Relaxed surfaces of KSc3S4 (R-3m)

Miller indices refer to the conventional cell with roughly a = 3.7 Å, c = 40.2 Å. A slab's termination, or an adsorbate's site, needn't be the most stable one. Unless it was free, the lattice is the bulk crystal's, which may come from another functional.

A (01-18) slab (4 K, 16 S and 12 Sc atoms), relaxed in r2SCAN+rVV10:
32
Lattice="3.7371 0 0 0 15.7632 0 0 0 24.306" pbc="T T F"
S 0 4.339 7.68
K 1.869 6.978 7.713
S 0 0.839 8.057
S 0 13.029 8.11
Sc 1.869 2.73 8.192
S 0 9.517 8.199
Sc 1.869 14.81 8.444
Sc 1.869 11.234 8.455
S 1.869 2.694 10.649
K 0 5.161 10.686
Sc 0 0.879 10.795
Sc 0 13.112 10.802
S 1.869 7.58 10.878
Sc 0 9.312 10.862
S 1.869 11.22 10.902
S 1.869 14.876 10.907
S 0 0.91 13.428
S 0 9.378 13.399
S 0 13.034 13.404
Sc 1.869 14.942 13.444
Sc 1.869 7.611 13.511
Sc 1.869 11.141 13.504
K 1.869 3.329 13.62
S 0 5.796 13.657
Sc 0 9.444 15.862
Sc 0 13.02 15.851
Sc 0 5.76 16.114
S 1.869 14.736 16.107
S 1.869 7.651 16.249
S 1.869 11.224 16.196
K 0 1.513 16.593
S 1.869 4.151 16.626

A (0001) slab (2 K, 8 S and 6 Sc atoms), relaxed in r2SCAN+rVV10:
16
Lattice="3.7371 0 0 0 6.4729 0 0 0 28.7506" pbc="T T F"
K 0 0.01 7.926
S 1.869 1.087 9.994
S 0 4.306 9.989
Sc 0 2.178 11.359
Sc 1.869 5.374 11.355
S 0 0.003 12.887
S 1.869 3.233 12.894
Sc 1.869 1.079 14.375
Sc 0 4.315 14.375
S 0 2.155 15.863
S 1.869 5.397 15.856
Sc 1.869 3.256 17.396
Sc 0 6.453 17.392
S 1.869 1.071 18.757
S 0 4.325 18.761
K 0 2.147 20.825

A (0 1 -1 11) slab (10 K, 40 S and 30 Sc atoms), relaxed in r2SCAN+rVV10:
80
Lattice="7.4743 0 0 1.8686 17.7431 0 0 0 27.5903" pbc="T T F"
K 7.474 0.572 7.471
S 1.88 2.658 8.327
S 5.594 2.658 8.327
Sc 3.737 4.3 8.847
S 1.868 6.097 8.802
S 5.606 6.096 8.802
Sc 7.474 4.307 8.855
S 1.868 9.585 9.269
S 5.606 9.585 9.27
Sc 3.737 7.771 9.403
Sc 7.474 7.767 9.398
S 1.869 13.092 9.358
S 5.605 13.077 9.367
Sc 3.735 11.409 9.657
Sc 7.476 11.41 9.654
K 3.772 15.574 9.917
K 7.439 15.574 9.917
S 3.737 0.266 10.648
S 7.474 0.256 10.598
Sc 1.89 2.01 10.829
Sc 5.584 2.01 10.829
S 3.737 3.847 11.268
S 7.474 3.842 11.28
Sc 1.879 5.698 11.474
Sc 5.595 5.698 11.474
S 7.474 7.441 11.844
S 3.737 7.447 11.851
Sc 1.873 9.232 11.976
Sc 5.601 9.233 11.976
S 3.736 11.041 12.094
S 7.475 11.036 12.088
K 5.606 13.443 12.483
K 1.868 13.45 12.473
S 3.738 15.798 13.032
S 7.473 15.799 13.033
Sc 1.869 17.544 13.196
Sc 5.606 17.546 13.201
S 1.864 1.651 13.473
S 5.61 1.651 13.473
Sc 3.737 3.457 13.774
Sc 7.474 3.463 13.816
S 1.873 5.269 14.117
S 5.601 5.269 14.117
Sc 3.737 7.119 14.394
Sc 7.474 7.117 14.389
S 1.868 8.865 14.558
S 5.607 8.865 14.558
K 3.738 11.213 15.117
K 7.474 11.22 15.107
S 1.87 13.622 15.496
S 5.605 13.627 15.502
Sc 3.732 15.431 15.614
Sc 7.479 15.43 15.615
S 1.868 17.216 15.739
S 5.606 17.222 15.746
Sc 1.858 1.222 16.116
Sc 5.616 1.222 16.116
S 3.737 3.078 16.31
S 7.474 3.073 16.322
Sc 1.847 4.91 16.761
Sc 5.627 4.91 16.762
S 7.474 6.654 16.942
S 3.737 6.664 16.992
K 1.834 9.089 17.673
K 5.641 9.089 17.673
Sc 1.871 13.255 17.933
Sc 5.604 13.253 17.936
S 3.737 11.571 18.232
S 7.475 11.586 18.224
Sc 1.868 16.893 18.187
Sc 5.606 16.896 18.192
S 3.737 15.078 18.321
S 7.474 15.078 18.32
Sc 3.737 2.613 18.735
Sc 7.474 2.621 18.744
S 1.869 0.823 18.789
S 5.605 0.824 18.788
S 1.857 4.262 19.263
S 5.617 4.262 19.263
K 3.737 6.348 20.12

A (0 1 -1 14) slab (5 K, 20 S and 15 Sc atoms), relaxed in r2SCAN+rVV10 with the first 14 atoms held:
40
Lattice="3.7371 0 0 0 20.0526 0 0 0 26.4146" pbc="T T F"
S 1.869 14.801 11.483
Sc 0 16.6 11.903
S 0 5.259 12.038
S 1.869 18.334 12.248
Sc 1.869 6.993 12.383
S 0 8.792 12.803
K 0 0.551 13.207
Sc 1.869 10.578 13.207
S 0 12.363 13.612
Sc 1.869 14.162 14.032
S 1.869 2.822 14.167
S 0 15.896 14.377
Sc 0 4.555 14.512
S 1.869 6.354 14.932
K 0 7.181 7.535
S 0 10.232 7.763
Sc 1.869 11.856 8.348
S 0 13.698 8.408
Sc 1.869 15.363 9.102
S 0 17.224 9.243
S 0 0.655 9.949
S 1.869 7.729 9.897
Sc 1.869 19.03 9.901
Sc 0 9.465 10.246
S 1.869 11.248 10.741
K 1.869 3.116 10.774
Sc 0 13.068 11.034
Sc 0 8.087 15.381
K 1.869 18.039 15.641
S 1.869 9.907 15.674
Sc 0 11.69 16.169
S 0 0.448 16.465
Sc 1.869 2.125 16.513
S 1.869 13.427 16.517
S 0 3.932 17.171
Sc 1.869 5.792 17.313
S 0 7.457 18.007
Sc 1.869 9.299 18.067
S 0 10.923 18.651
K 0 13.974 18.879

A (01-12) slab (4 K, 16 S and 12 Sc atoms), relaxed in r2SCAN+rVV10:
32
Lattice="3.7371 0 0 0 13.3659 0 0 0 30.1162" pbc="T T F"
S 0 10.099 7.668
Sc 1.869 8.943 8.725
S 0 7.139 9.481
K 0 12.208 9.826
Sc 1.869 5.7 10.573
S 0 3.96 11.012
S 1.869 9.991 10.986
Sc 0 8.39 11.9
Sc 1.869 2.517 12.095
S 0 0.81 12.488
S 1.869 6.823 12.756
Sc 0 5.174 13.427
K 1.869 11.838 13.382
S 0 9.508 14.248
S 1.869 3.496 14.319
Sc 1.869 7.938 15.016
Sc 0 1.771 15.101
S 0 6.213 15.797
S 1.869 0.201 15.868
Sc 1.869 4.535 16.689
K 0 11.236 16.734
S 0 2.886 17.361
S 1.869 8.898 17.628
Sc 0 7.192 18.021
Sc 1.869 1.319 18.216
S 1.869 5.749 19.104
S 0 13.084 19.13
Sc 0 4.009 19.543
K 1.869 10.867 20.29
S 1.869 2.57 20.635
Sc 0 0.766 21.391
S 1.869 12.975 22.448

A (01-12) slab (6 K, 24 S and 18 Sc atoms), relaxed in r2SCAN+rVV10:
48
Lattice="3.7371 0 0 0 13.3659 0 0 0 36.5042" pbc="T T F"
S 0 10.08 7.654
Sc 1.869 8.919 8.704
S 0 7.111 9.469
K 0 12.195 9.815
Sc 1.869 5.67 10.566
S 0 3.944 11.023
S 1.869 9.98 10.964
Sc 0 8.38 11.856
Sc 1.869 2.516 12.13
S 0 0.802 12.515
S 1.869 6.805 12.751
Sc 0 5.142 13.447
K 1.869 11.84 13.371
S 0 9.493 14.19
S 1.869 3.529 14.363
Sc 0 1.822 15.049
Sc 1.869 7.943 15.03
S 1.869 0.254 15.869
S 0 6.257 15.875
K 0 11.276 16.644
Sc 1.869 4.592 16.678
S 1.869 8.922 17.411
S 0 2.946 17.455
Sc 1.869 1.279 18.216
Sc 0 7.385 18.288
S 1.869 5.718 19.049
S 0 13.107 19.093
Sc 0 4.072 19.827
K 1.869 10.754 19.86
S 1.869 2.407 20.629
S 0 8.41 20.635
Sc 0 0.721 21.475
Sc 1.869 6.841 21.456
S 0 5.135 22.141
S 1.869 12.537 22.314
Sc 1.869 3.522 23.057
K 0 10.189 23.134
S 0 1.858 23.753
S 1.869 7.862 23.99
Sc 0 6.148 24.374
Sc 1.869 0.284 24.648
S 1.869 4.719 25.481
S 0 12.05 25.54
Sc 0 2.994 25.938
K 1.869 9.834 26.689
S 1.869 1.553 27.036
Sc 0 13.111 27.8
S 1.869 11.95 28.85

A (0 1 -1 17) slab (6 K, 24 S and 18 Sc atoms), relaxed in r2SCAN+rVV10 with the first 21 atoms held:
48
Lattice="3.7371 0 0 1.8686 22.5908 0 0 0 28.3396" pbc="T T F"
S 1.869 13.292 11.906
Sc 1.869 5.434 12.066
K 1.869 21.535 12.28
Sc 3.737 15.044 12.494
S 3.737 7.186 12.654
S 1.869 16.737 13.001
Sc 1.869 8.925 13.225
S 1.869 1.114 13.449
S 3.737 10.665 13.796
Sc 3.737 2.807 13.956
K 3.737 18.907 14.17
Sc 1.869 12.417 14.384
S 1.869 4.559 14.544
S 3.737 14.11 14.89
Sc 3.737 6.298 15.115
S 1.869 21.077 15.339
S 1.869 8.037 15.685
Sc 1.869 0.179 15.846
K 1.869 16.28 16.06
Sc 3.737 9.789 16.273
S 3.737 1.931 16.434
K 3.737 6.192 7.078
S 3.737 9.113 7.773
Sc 1.869 10.646 8.524
S 3.737 12.485 8.754
K 1.869 2.982 9.328
S 1.869 6.336 9.623
Sc 1.869 14.095 9.596
S 3.737 15.921 9.905
Sc 3.737 8.059 10.181
Sc 1.869 17.65 10.727
S 1.869 9.805 10.831
S 3.737 19.311 10.964
Sc 3.737 11.596 11.312
S 3.737 3.752 11.579
S 1.869 11.485 16.788
Sc 1.869 3.609 17.031
S 3.737 18.504 17.385
S 3.737 5.435 17.528
Sc 1.869 20.168 17.613
Sc 1.869 7.225 18.285
S 3.737 21.895 18.436
Sc 3.737 1.131 18.744
S 3.737 8.877 18.673
K 3.737 11.852 19.156
S 1.869 2.737 19.59
Sc 3.737 4.599 19.853
S 1.869 6.113 20.556
